Relaxed crystal structures

CuHgSeI (Pbam), relaxed in r2SCAN+rVV10:
{"group": "Pbam", "cell": {"a": 7.143, "b": 14.463, "c": 4.27}, "sites": [["Cu", "4g", 0.1169, 0.0693, 0], ["Hg", "4h", 0.0038, 0.2703, 0.5], ["Se", "4h", 0.2146, 0.1306, 0.5], ["I", "4g", 0.2526, 0.9001, 0]]}

CuHgSeI (Pna21), relaxed in r2SCAN+rVV10:
{"group": "Pna2_1", "cell": {"a": 7.325, "b": 8.541, "c": 7.057}, "sites": [["Cu", "4a", 0.4376, 0.1245, 0.459], ["Hg", "4a", 0.0269, 0.0423, 0.0499], ["Se", "4a", 0.13, 0.1659, 0.3562], ["I", "4a", 0.4117, 0.1298, 0.8312]]}

CaCuSF (P4/nmm), relaxed in r2SCAN+rVV10:
{"group": "P4/nmm", "origin": 2, "cell": {"a": 3.767, "c": 8.334}, "sites": [["Ca", "2c", 0.25, 0.25, 0.3397], ["Cu", "2a", 0.75, 0.25, 0], ["S", "2c", 0.25, 0.25, 0.8237], ["F", "2b", 0.75, 0.25, 0.5]]}

CuAlSeS (Cc), relaxed in r2SCAN+rVV10:
{"group": "Cc", "cell": {"a": 7.669, "b": 7.669, "c": 6.563, "beta": 125.24}, "sites": [["Cu", "4a", 0, 0.1403, 0], ["Al", "4a", 0.0208, 0.3811, 0.5001], ["Se", "4a", 0.1395, 0.1239, 0.7499], ["S", "4a", 0.1364, 0.3798, 0.2505]]}

CaCuSeF (P4/nmm), relaxed in r2SCAN+rVV10:
{"group": "P4/nmm", "origin": 2, "cell": {"a": 3.868, "c": 8.59}, "sites": [["Ca", "2c", 0.25, 0.25, 0.3483], ["Cu", "2a", 0.75, 0.25, 0], ["Se", "2c", 0.25, 0.25, 0.8167], ["F", "2b", 0.75, 0.25, 0.5]]}

CuCdSeI (Pna21), relaxed in r2SCAN+rVV10:
{"group": "Pna2_1", "cell": {"a": 7.394, "b": 8.509, "c": 7.048}, "sites": [["Cu", "4a", 0.4126, 0.1482, 0.468], ["Cd", "4a", 0.0615, 0.0905, 0.0214], ["Se", "4a", 0.1062, 0.1457, 0.3775], ["I", "4a", 0.4239, 0.1168, 0.8472]]}

CuGaSeS (Cc), relaxed in r2SCAN+rVV10:
{"group": "Cc", "cell": {"a": 7.692, "b": 7.694, "c": 6.588, "beta": 125.32}, "sites": [["Cu", "4a", 0, 0.1402, 0], ["Ga", "4a", 0.02, 0.3805, 0.5007], ["Se", "4a", 0.1361, 0.1212, 0.7502], ["S", "4a", 0.1391, 0.3762, 0.2508]]}
